Relaxed structures from a DFT study of a free-standing (110) film of 6 cation layers cut from tetragonal (P42/nmc) ZrO2; indexed on a 3.6 × 3.6 × 5.2 Å cell, with 3 H2O taken up on each face per 26 Å² cell

They can include metastable forms, forms that only their symmetry keeps from distorting, and reference structures, such as a clean host or a free molecule. Many lattices were held, and may come from another functional. Learned potentials proposed many of the starting structures, and made any amorphous part.

A film (12 H, 30 O and 12 Zr atoms), relaxed in r2SCAN+rVV10:
54
Lattice="5.0837 0 0 0 5.2038 0 0 0 35" pbc="T T F"
H 4.689 1.151 7.009
O 4.961 1.815 7.646
H 4.28 1.784 8.36
H 1.419 3.725 9.029
H 0.961 1.169 9.053
H 2.806 2.483 9.844
H 4.894 5.071 9.919
O 0.963 0.972 10.007
O 3.514 1.795 9.969
O 1.64 3.564 9.952
O 4.187 4.385 10.037
Zr 2.603 0.082 11.126
Zr 0.006 2.687 11.168
O 3.939 1.131 12.388
O 1.388 1.615 12.389
O 3.757 3.733 12.431
O 1.219 4.218 12.354
Zr 0.039 0.061 13.682
Zr 2.565 2.661 13.696
O 1.313 3.715 14.947
O 1.286 1.11 14.964
O 3.831 1.627 14.957
O 3.868 4.233 14.978
Zr 2.577 0.072 16.226
Zr 0.029 2.674 16.228
O 3.847 1.11 17.491
O 1.301 1.637 17.507
O 3.847 3.712 17.508
O 1.301 4.239 17.492
Zr 0.028 0.072 18.771
Zr 2.577 2.673 18.773
O 3.869 1.63 20.022
O 1.287 3.711 20.036
O 3.832 4.229 20.043
O 1.314 1.112 20.052
Zr 2.566 0.058 21.303
Zr 0.041 2.661 21.318
O 3.759 1.128 22.569
O 1.221 1.614 22.645
O 3.941 3.73 22.612
O 1.39 4.215 22.61
Zr 0.008 0.082 23.832
Zr 2.606 2.681 23.873
O 1.643 0.959 25.047
O 4.19 1.78 24.963
O 0.966 3.571 24.992
O 3.517 4.394 25.032
H 4.897 2.466 25.081
H 2.809 5.082 25.157
H 0.966 3.769 25.946
H 1.422 1.12 25.97
H 4.288 4.385 26.644
O 4.971 4.417 27.355
H 4.703 3.749 27.991

A film (12 H, 30 O and 12 Zr atoms), relaxed in r2SCAN+rVV10:
54
Lattice="5.0837 0 0 0 5.2038 0 0 0 34.8" pbc="T T F"
H 4.951 3.081 7.013
O 0.497 2.542 7.498
H 0.876 3.138 8.179
H 1.084 1.088 8.82
H 3.836 1.627 8.817
H 2.404 2.819 9.647
O 3.535 1.71 9.731
H 4.934 4.99 9.681
O 0.987 0.894 9.762
O 1.682 3.493 9.774
O 4.229 4.303 9.813
Zr 0.054 2.63 10.947
Zr 2.609 5.174 10.899
O 3.951 1.068 12.133
O 1.407 1.538 12.157
O 3.761 3.662 12.199
O 1.22 4.152 12.171
Zr 0.021 0.007 13.46
Zr 2.558 2.603 13.47
O 1.278 1.05 14.736
O 3.826 1.562 14.721
O 1.311 3.65 14.738
O 3.858 4.168 14.751
Zr 2.56 0.002 16
Zr 0.019 2.607 16.002
O 3.836 1.044 17.26
O 1.289 1.568 17.28
O 3.835 3.646 17.281
O 1.29 4.172 17.273
Zr 0.013 0.005 18.545
Zr 2.564 2.606 18.546
O 1.299 1.046 19.824
O 3.855 1.563 19.792
O 1.275 3.644 19.81
O 3.819 4.161 19.815
Zr 0.026 2.595 21.091
Zr 2.551 5.195 21.074
O 3.743 1.062 22.34
O 1.206 1.548 22.418
O 3.925 3.663 22.384
O 1.373 4.149 22.382
Zr 5.076 0.017 23.599
Zr 2.59 2.615 23.65
O 4.174 1.716 24.734
O 1.626 0.892 24.819
O 0.95 3.505 24.767
O 3.502 4.332 24.804
H 4.879 2.403 24.861
H 2.792 5.02 24.925
H 1.397 1.048 25.741
H 0.966 3.728 25.714
H 4.295 4.408 26.405
O 4.988 4.479 27.103
H 4.724 3.858 27.787

A film (12 H, 30 O and 12 Zr atoms), relaxed in r2SCAN+rVV10:
54
Lattice="5.0837 0 0 0 5.2038 0 0 0 34.6" pbc="T T F"
H 2.706 0.424 7.004
O 2.071 5.103 7.498
H 1.712 0.504 8.183
H 1.534 3.662 8.83
H 3.871 4.188 8.823
H 0.211 0.186 9.659
H 2.765 2.357 9.689
O 4.165 4.281 9.738
O 0.932 0.861 9.787
O 3.471 1.671 9.82
O 1.63 3.465 9.772
Zr 0.007 2.542 10.91
Zr 2.564 0 10.954
O 3.75 3.646 12.141
O 3.939 1.036 12.207
O 1.398 1.525 12.182
O 1.21 4.116 12.166
Zr 2.594 2.589 13.468
Zr 0.062 5.184 13.479
O 1.305 1.029 14.749
O 1.337 3.632 14.742
O 3.874 4.146 14.732
O 3.841 1.549 14.76
Zr 0.055 2.588 16.01
Zr 2.599 5.193 16.012
O 3.862 1.028 17.294
O 1.322 1.552 17.284
O 3.862 3.629 17.272
O 1.322 4.155 17.282
Zr 2.597 2.592 18.554
Zr 0.053 5.19 18.556
O 1.333 1.031 19.823
O 3.87 1.545 19.835
O 1.302 3.632 19.816
O 3.839 4.152 19.806
Zr 0.057 2.584 21.086
Zr 2.589 5.191 21.098
O 3.741 1.044 22.426
O 1.202 1.512 22.399
O 3.933 3.637 22.36
O 1.392 4.126 22.383
Zr 2.556 2.6 23.613
Zr 5.083 5.142 23.655
O 1.624 0.863 24.793
O 4.159 1.675 24.828
O 0.921 3.461 24.774
O 3.463 4.268 24.75
H 0.199 2.785 24.901
H 2.757 4.954 24.881
H 1.529 1.07 25.734
H 3.882 1.568 25.745
H 1.64 3.103 26.396
O 1.954 2.488 27.094
H 2.607 2.981 27.596
